Relaxed surfaces of Zn2RhCu (Fm-3m)

Miller indices refer to the conventional cell with roughly a = 5.9 Å. A slab's termination, or an adsorbate's site, needn't be the most stable one. Unless it was free, the lattice is the bulk crystal's, which may come from another functional.

A (110) slab (7 Cu, 7 Rh and 14 Zn atoms), relaxed in r2SCAN:
28
Lattice="4.18 0 0 0 5.9115 0 0 0 26.8801" pbc="T T F"
Zn 2.09 1.443 7.026
Zn 2.09 4.469 7.026
Rh 0 0 7.318
Cu 0 2.956 7.304
Cu 2.09 0 9.236
Rh 2.09 2.956 9.161
Zn 0 1.476 9.325
Zn 0 4.436 9.325
Zn 2.09 1.498 11.311
Zn 2.09 4.414 11.311
Rh 0 0 11.397
Cu 0 2.956 11.372
Cu 2.09 0 13.44
Zn 0 1.493 13.44
Rh 2.09 2.956 13.44
Zn 0 4.418 13.44
Rh 0 0 15.483
Cu 0 2.956 15.508
Zn 2.09 1.498 15.569
Zn 2.09 4.414 15.569
Cu 2.09 0 17.644
Zn 0 1.476 17.555
Zn 0 4.436 17.555
Rh 2.09 2.956 17.719
Rh 0 0 19.562
Cu 0 2.956 19.576
Zn 2.09 1.443 19.854
Zn 2.09 4.469 19.854

A (111) slab (10 Cu, 10 Rh and 20 Zn atoms), relaxed in r2SCAN:
40
Lattice="4.18 0 0 0 7.24 0 0 0 31.405" pbc="T T F"
Cu 0 2.366 7.556
Zn 2.09 1.035 7.929
Zn 0 4.848 8.062
Rh 2.09 3.479 8.831
Rh 0 0.042 8.976
Zn 2.09 5.945 9.487
Zn 0 2.436 9.902
Cu 2.09 1.119 10.575
Cu 0 4.884 10.602
Zn 2.09 3.58 11.389
Zn 0 0.035 11.488
Rh 2.09 5.999 12.19
Rh 0 2.449 12.382
Zn 2.09 1.173 13.135
Zn 0 4.868 13.153
Cu 0 0.021 14.001
Cu 2.09 3.612 14.001
Zn 2.09 6.032 14.794
Zn 0 2.42 14.893
Rh 2.09 1.207 15.702
Rh 0 4.827 15.702
Zn 0 7.233 16.512
Zn 2.09 3.621 16.611
Cu 0 2.393 17.404
Cu 2.09 6.042 17.404
Zn 2.09 1.241 18.27
Zn 0 4.785 18.252
Rh 0 7.204 19.023
Rh 2.09 3.654 19.215
Zn 0 2.378 19.917
Zn 2.09 6.073 20.016
Cu 2.09 1.294 20.83
Cu 0 4.769 20.803
Zn 0 7.218 21.503
Zn 2.09 3.708 21.918
Rh 0 2.372 22.429
Rh 2.09 6.174 22.573
Zn 0 4.805 23.342
Zn 2.09 1.378 23.476
Cu 0 0.047 23.849

A (331) slab (16 Cu, 16 Rh and 32 Zn atoms), relaxed in r2SCAN:
64
Lattice="8.3601 0 0 2.09 9.1102 0 0 0 25.1895" pbc="T T F"
Zn 1.951 1.365 7.54
Cu 4.12 2.675 7.525
Zn 6.28 1.387 7.587
Rh 4.112 0.044 7.997
Zn 4.165 7.632 8.099
Zn 8.251 7.659 8.071
Rh 10.39 9.007 8.088
Zn 4.105 4.903 8.618
Cu 2.004 6.276 8.586
Zn 8.323 4.744 8.739
Cu 6.241 6.224 8.704
Rh 2.119 3.389 9.163
Rh 6.136 3.457 9.182
Zn 8.295 2.079 9.328
Zn 4.153 1.878 9.731
Cu 1.988 0.473 9.899
Cu 6.289 0.461 9.945
Zn 2.068 8.083 10.34
Zn 6.225 8.189 10.267
Rh 4.186 6.681 10.543
Rh 8.293 6.707 10.496
Zn 2.05 5.287 10.839
Zn 6.261 5.226 11.018
Cu 8.362 3.815 11.225
Cu 4.134 3.891 11.243
Zn 2.109 2.391 11.544
Zn 6.222 2.454 11.552
Rh 8.326 1.037 11.799
Rh 4.201 0.925 12.018
Zn 4.133 8.627 12.249
Zn 8.401 8.594 12.296
Cu 2.104 7.136 12.619
Cu 6.256 7.248 12.571
Zn 4.227 5.758 12.94
Zn 8.319 5.79 12.893
Rh 2.07 4.349 13.171
Rh 6.304 4.238 13.39
Zn 8.408 2.821 13.637
Zn 4.161 2.884 13.646
Cu 2.136 1.384 13.946
Cu 6.268 1.46 13.964
Zn 8.369 0.048 14.171
Zn 6.31 9.097 14.351
Rh 4.174 7.703 14.647
Rh 8.428 7.677 14.693
Zn 6.292 6.302 14.85
Zn 2.135 6.195 14.923
Cu 8.342 4.814 15.245
Cu 4.282 4.801 15.29
Zn 2.117 3.396 15.459
Zn 6.335 3.195 15.861
Rh 8.494 1.818 16.007
Rh 4.151 1.885 16.026
Zn 6.307 0.531 16.451
Cu 2.119 8.161 16.485
Zn 2.165 0.371 16.571
Cu 6.356 8.109 16.603
Rh 6.33 5.378 17.102
Zn 8.469 6.726 17.118
Zn 4.195 6.752 17.09
Rh 2.158 5.23 17.192
Zn 4.319 3.909 17.649
Zn 8.35 3.888 17.603
Cu 2.15 2.599 17.665

A (211) slab (9 Cu, 9 Rh and 18 Zn atoms), relaxed in r2SCAN:
36
Lattice="4.18 0 0 0 10.239 0 0 0 23.9934" pbc="T T F"
Zn 2.09 0.946 7.227
Zn 2.09 5.988 7.186
Rh 2.09 3.511 7.388
Cu 2.09 8.677 7.399
Zn 0 7.615 8.176
Zn 0 2.498 8.263
Cu 0 5.034 8.333
Rh 0 10.18 8.35
Rh 2.09 6.878 9.525
Cu 2.09 1.769 9.631
Zn 2.09 9.453 9.647
Zn 2.09 4.313 9.671
Zn 0 5.97 10.745
Zn 0 0.842 10.759
Rh 0 3.394 10.829
Cu 0 8.516 10.755
Zn 2.09 7.675 11.948
Rh 2.09 0 11.997
Zn 2.09 2.564 12.045
Cu 2.09 5.119 11.997
Cu 0 1.723 13.238
Zn 0 4.269 13.249
Rh 0 6.845 13.165
Zn 0 9.397 13.234
Zn 2.09 0.786 14.346
Zn 2.09 5.926 14.323
Cu 2.09 8.47 14.362
Rh 2.09 3.361 14.469
Rh 0 0.059 15.643
Cu 0 5.205 15.66
Zn 0 7.741 15.73
Zn 0 2.624 15.818
Cu 2.09 1.562 16.594
Rh 2.09 6.728 16.605
Zn 2.09 4.251 16.807
Zn 2.09 9.293 16.766
